Relaxed surfaces of Th2NbB6C3 (P6/mmm)

Miller indices refer to the conventional cell with roughly a = 6.6 Å, c = 3.5 Å. A slab's termination, or an adsorbate's site, needn't be the most stable one. Unless it was free, the lattice is the bulk crystal's, which may come from another functional.

A (11-21) slab (30 B, 15 C, 5 Nb and 10 Th atoms), relaxed in PBEsol with the first 24 atoms held:
60
Lattice="7.4265 0 0 -1.2997 7.3119 0 0 0 26.8886" pbc="T T F"
B 3.978 2.364 11.293
B 1.631 4.33 11.293
C 5.477 6.536 11.933
B 3.196 1.43 12.574
B 0.849 3.397 12.574
B 4.805 5.734 13.034
C 3.868 0.185 13.124
Th 6.127 1.403 13.124
C -0.495 3.841 13.124
Nb 3.218 3.841 13.124
Th 0.309 6.278 13.124
B 1.631 1.947 13.214
B 5.587 4.284 13.674
B 3.24 6.251 13.674
C 0.959 1.145 14.315
B 4.805 3.351 14.955
B 2.458 5.317 14.955
B 0.287 0.343 15.416
Th 3.218 0.886 15.506
C 5.477 2.105 15.506
Th 0.309 3.323 15.506
C 1.114 5.761 15.506
Nb 4.827 5.761 15.506
B 3.24 3.867 15.596
B 6.212 5.015 8.085
B 3.851 6.994 8.085
B 1.593 1.901 8.34
C 6.727 3.683 8.324
C 2.449 7.267 8.324
Th 4.461 2.333 8.423
Th 1.516 4.8 8.423
Nb 0.013 0.015 8.528
B 4.632 5.528 8.602
B 2.378 0.448 8.781
B 0.025 2.42 8.781
C 3.843 4.586 9.474
B 6.671 1.502 10.186
B 0.311 6.831 10.186
B 3.175 3.79 10.601
Nb 1.607 1.918 10.716
C 5.307 1.906 10.707
C 0.947 5.559 10.707
B 0.028 0.033 10.835
Th 6.093 4.347 10.778
Th 3.214 6.759 10.778
B 6.123 0.85 16.06
B -0.234 6.177 16.06
C 2.564 3.059 16.716
B 6.448 5.27 17.433
B 4.061 7.271 17.433
B 1.8 2.148 17.628
Nb 0.301 0.359 17.711
C 3.991 0.404 17.924
Th 4.866 2.868 17.924
C -0.301 4 17.924
Th 1.972 5.293 17.924
B 4.84 5.777 18.069
B 2.594 0.683 18.178
B 0.219 2.674 18.178
C 4.045 4.828 18.891

A (10-11) slab (48 B, 24 C, 8 Nb and 16 Th atoms), relaxed in PBEsol:
96
Lattice="6.5729 0 0 0 13.3195 0 0 0 27.4387" pbc="T T F"
C 3.286 0.998 7.886
B 1.853 1.016 8.13
B 4.72 1.016 8.13
Th 3.286 3.413 8.397
Th 0 10.067 8.46
B 0.895 12.969 8.734
B 5.678 12.969 8.734
B 2.392 6.382 8.872
B 4.181 6.382 8.872
C 1.678 5.154 9.204
C 4.895 5.154 9.204
Nb 0 1.751 9.334
C 1.519 11.709 9.259
C 5.054 11.709 9.259
Nb 3.286 8.38 9.521
B 0.877 3.997 9.813
B 5.696 3.997 9.813
B 2.408 10.598 9.837
B 4.165 10.598 9.837
Th 3.286 0.007 10.228
Th 0 6.734 10.245
C 3.286 2.687 10.72
C 0 9.349 10.734
B 1.771 2.728 10.75
B 4.802 2.728 10.75
B 1.524 9.347 10.763
B 5.049 9.347 10.763
Th 3.286 5.213 11.301
Th 0 11.878 11.299
B 0.885 1.385 11.549
B 5.688 1.385 11.549
B 2.395 8.041 11.6
B 4.178 8.041 11.6
C 1.66 0.271 12.238
C 4.913 0.271 12.238
Nb 0 3.594 12.185
Nb 3.286 10.26 12.205
C 1.626 6.929 12.278
C 4.946 6.929 12.278
B 0.879 5.791 12.933
B 5.694 5.791 12.933
B 2.408 12.461 12.94
B 4.165 12.461 12.94
Th 3.286 1.952 13.211
Th 0 8.627 13.215
B 1.767 4.476 13.713
C 3.286 4.494 13.713
B 4.806 4.476 13.713
C 0 11.137 13.726
B 1.52 11.156 13.725
B 5.053 11.156 13.725
Th 0 0.36 14.227
Th 3.286 7.005 14.223
B 0.878 3.17 14.499
B 5.695 3.17 14.499
B 2.408 9.84 14.505
B 4.165 9.84 14.505
C 1.626 2.04 15.2
C 4.947 2.04 15.2
Nb 0 5.371 15.234
C 1.66 8.702 15.161
C 4.913 8.702 15.161
Nb 3.286 12.038 15.253
B 0.891 7.591 15.838
B 5.682 7.591 15.838
B 2.401 0.926 15.889
B 4.172 0.926 15.889
Th 3.286 3.753 16.139
Th 0 10.419 16.138
B 1.762 6.284 16.676
C 3.286 6.282 16.705
B 4.811 6.284 16.676
C 0 12.944 16.719
B 1.516 12.903 16.689
B 5.057 12.903 16.689
Th 0 2.305 17.21
Th 3.286 8.898 17.193
B 0.879 5.033 17.601
B 5.694 5.033 17.601
B 2.409 11.634 17.626
B 4.164 11.634 17.626
Nb 0 7.251 17.917
Nb 3.286 0.561 18.105
C 1.768 3.922 18.18
C 4.805 3.922 18.18
C 1.608 10.477 18.235
C 4.964 10.477 18.235
B 0.894 9.25 18.566
B 5.678 9.25 18.566
B 2.392 2.662 18.704
B 4.181 2.662 18.704
Th 3.286 5.564 18.979
Th 0 12.218 19.041
B 1.433 1.296 19.308
B 5.14 1.296 19.308
C 0 1.314 19.553

A (20-21) slab (30 B, 15 C, 5 Nb and 10 Th atoms), relaxed in PBEsol with the first 19 atoms held:
60
Lattice="6.5729 0 0 3.2865 8.9555 0 0 0 26.523" pbc="T T F"
Th 3.286 1.463 11.472
B 5.689 7.645 12.121
B 7.457 7.645 12.121
Nb 6.573 5.337 12.204
B 5.689 3.03 12.288
B 7.457 3.03 12.288
Th 6.573 0.257 12.937
C 1.643 2.194 13.303
C 4.93 2.194 13.303
C 3.286 6.672 13.303
B 4.805 6.672 13.303
B 8.341 6.672 13.303
Th 3.286 4.131 13.669
B 2.403 1.358 14.319
B 4.17 1.358 14.319
Nb 6.573 8.006 14.402
B 5.689 5.699 14.485
B 7.457 5.699 14.485
Th 6.573 2.925 15.134
Nb 3.286 8.931 8.089
B 4.169 6.894 8.157
B 8.977 6.894 8.157
Th 3.286 3.852 8.635
C 4.891 5.809 8.823
C 8.255 5.809 8.823
C 3.286 1.356 8.891
B 1.784 1.389 8.975
B 4.789 1.389 8.975
Th 6.573 7.707 9.236
B 5.694 4.937 9.79
B 7.451 4.937 9.79
Nb 6.573 2.675 10.048
B 0.896 0.369 10.132
B 5.677 0.369 10.132
Th 3.286 6.548 10.777
B 1.759 4.019 11.072
C 3.286 3.99 11.051
B 4.814 4.019 11.072
C 4.94 8.498 11.132
C 8.206 8.498 11.132
B 1.521 0.369 15.51
B 5.052 0.369 15.51
C 6.573 0.397 15.532
C 4.92 4.885 15.531
C 8.225 4.885 15.531
Th 3.286 6.839 15.81
B 2.392 3.948 16.446
B 4.181 3.948 16.446
Nb 3.286 1.767 16.566
B 5.715 8.428 16.743
B 7.431 8.428 16.743
Th 6.573 5.634 17.277
B 1.46 2.938 17.533
B 5.112 2.938 17.533
C 6.573 3.091 17.736
C 4.984 7.586 17.775
C 8.162 7.586 17.775
Th 6.573 0.607 17.966
B 4.072 6.917 18.599
B 9.074 6.917 18.599

A (0001) slab (36 B, 18 C, 6 Nb and 12 Th atoms), relaxed in PBEsol:
72
Lattice="6.5729 0 0 0 11.3847 0 0 0 25.9904" pbc="T T F"
Th 0 3.817 7.959
Th 0 7.568 7.959
Nb 3.286 5.692 8.094
C 1.535 2.889 9.52
C 5.038 2.889 9.52
B 2.402 4.137 9.504
B 4.171 4.137 9.504
C 0 5.692 9.548
B 2.402 7.247 9.504
B 4.171 7.247 9.504
C 1.535 8.495 9.52
C 5.038 8.495 9.52
C 3.286 0 9.556
B 0.881 1.545 9.617
B 5.692 1.545 9.617
B 1.53 5.692 9.58
B 5.043 5.692 9.58
B 0.881 9.839 9.617
B 5.692 9.839 9.617
B 1.822 0 9.666
B 4.751 0 9.666
Th 3.286 1.929 11.131
Th 3.286 9.456 11.131
Nb 0 0 11.24
Nb 3.286 5.692 11.251
Th 0 3.83 11.353
Th 0 7.555 11.353
B 1.775 0 12.924
C 3.286 0 12.899
B 4.798 0 12.924
B 0.883 1.533 12.994
B 5.69 1.533 12.994
C 1.643 2.846 12.995
C 4.93 2.846 12.995
B 2.403 4.16 12.997
B 4.17 4.16 12.997
B 2.403 7.225 12.997
B 4.17 7.225 12.997
C 1.643 8.539 12.995
C 4.93 8.539 12.995
B 0.883 9.852 12.994
B 5.69 9.852 12.994
C 0 5.692 13.091
B 1.512 5.692 13.066
B 5.061 5.692 13.066
Th 3.286 1.863 14.638
Th 3.286 9.522 14.638
Nb 0 0 14.739
Nb 3.286 5.692 14.75
Th 0 3.763 14.859
Th 0 7.621 14.859
B 1.464 5.692 16.325
B 5.109 5.692 16.325
B 1.757 0 16.41
C 3.286 0 16.442
B 4.816 0 16.41
B 2.405 4.147 16.373
B 4.168 4.147 16.373
C 0 5.692 16.434
B 2.405 7.238 16.373
B 4.168 7.238 16.373
B 0.884 1.555 16.487
B 5.689 1.555 16.487
C 1.751 2.803 16.47
C 4.822 2.803 16.47
C 1.751 8.582 16.47
C 4.822 8.582 16.47
B 0.884 9.83 16.487
B 5.689 9.83 16.487
Nb 0 0 17.896
Th 3.286 1.875 18.032
Th 3.286 9.509 18.032

A (11-21) slab (60 B, 30 C, 10 Nb and 20 Th atoms), relaxed in PBEsol:
120
Lattice="7.4265 0 0 2.5994 14.6238 0 0 0 27.5291" pbc="T T F"
C 6.908 0.642 7.99
B 2.214 3.8 8.712
B 4.589 5.779 8.715
B 3.552 11.091 8.738
B 5.919 13.087 8.734
B 6.098 1.59 8.795
Th 1.559 1.1 8.966
C 0.816 3.533 8.969
C 5.106 7.108 8.965
B 7.415 8.872 8.983
C 2.152 10.813 8.972
Th 8.689 13.295 8.96
C 6.431 14.418 8.98
Th 7.32 5.978 9.062
Th 2.849 8.443 9.054
Nb 4.508 3.478 9.178
B 3.007 5.262 9.234
Nb 5.844 10.761 9.175
B 4.344 12.557 9.258
B 6.874 3.086 9.438
B 5.841 8.365 9.421
B 8.199 10.326 9.425
B 4.502 1.074 9.454
C 2.227 6.198 10.112
C 3.566 13.475 10.148
B 3.759 1.978 10.828
B 6.114 3.959 10.831
B 5.056 9.288 10.824
B 7.43 11.269 10.821
B 1.561 6.995 11.236
B 2.879 14.292 11.239
C 3.693 8.876 11.342
C 2.403 1.576 11.368
Nb 6.133 1.553 11.36
Th 1.606 4.016 11.415
C 6.758 5.231 11.353
Th 4.475 6.432 11.421
Nb 7.422 8.861 11.355
Th 2.901 11.346 11.421
C 8.062 12.532 11.355
Th 5.789 13.754 11.415
B 4.54 3.443 11.487
B 5.842 10.754 11.482
B 1.058 1.116 11.897
B 7.443 6.469 11.913
B 2.35 8.428 11.907
B 8.741 13.782 11.89
C 3.872 4.241 12.597
C 5.177 11.546 12.599
B 5.361 0.082 13.194
B 7.704 2.051 13.194
B 6.66 7.392 13.204
B 9.012 9.356 13.205
B 3.21 5.033 13.706
B 4.508 12.346 13.71
B 6.137 1.539 13.819
Th 3.213 2.064 13.766
C 0.958 3.288 13.76
Th 6.136 4.513 13.765
Nb 1.609 6.943 13.765
C 5.322 6.943 13.765
B 7.435 8.852 13.823
Th 4.509 9.373 13.764
C 2.26 10.597 13.769
Th 7.431 11.821 13.763
Nb 2.909 14.255 13.765
C 6.622 14.255 13.765
B 1.633 4.529 14.324
B 3.984 6.494 14.325
B 2.941 11.834 14.336
B 5.283 13.804 14.335
C 5.467 2.339 14.93
C 6.772 9.645 14.932
B 1.903 0.104 15.64
B 8.295 5.458 15.622
B 3.201 7.416 15.617
B 9.587 12.769 15.633
B 4.802 3.132 16.047
B 6.104 10.442 16.042
Th 4.856 0.131 16.114
Th 7.744 2.54 16.108
Th 6.169 7.454 16.108
Th 9.039 9.869 16.115
C 2.583 1.353 16.174
Nb 3.222 5.025 16.174
C 6.951 5.009 16.187
C 3.886 8.655 16.176
Nb 4.512 12.333 16.17
C 8.241 12.31 16.161
B 1.657 6.89 16.293
B 2.938 14.217 16.29
B 3.214 2.616 16.708
B 5.589 4.598 16.705
B 4.531 9.927 16.698
B 6.886 11.908 16.701
C 7.078 0.411 17.381
C 8.417 7.687 17.417
B 2.446 3.56 18.104
B 4.803 5.521 18.108
B 3.771 10.8 18.091
B 6.143 12.812 18.075
B 6.3 1.328 18.271
B 7.637 8.623 18.296
Nb 4.8 3.124 18.354
Nb 6.137 10.408 18.352
B 3.229 5.013 18.547
Th 7.795 5.442 18.476
Th 3.325 7.908 18.467
C 6.813 14.091 18.549
Th 1.956 0.59 18.569
C 1.066 3.073 18.557
C 5.539 6.778 18.565
C 2.402 10.353 18.56
Th 9.086 12.786 18.563
B 4.546 12.296 18.734
B 4.725 0.798 18.795
B 7.093 2.794 18.792
B 6.056 8.107 18.814
B 8.43 10.085 18.817
C 3.736 13.244 19.539
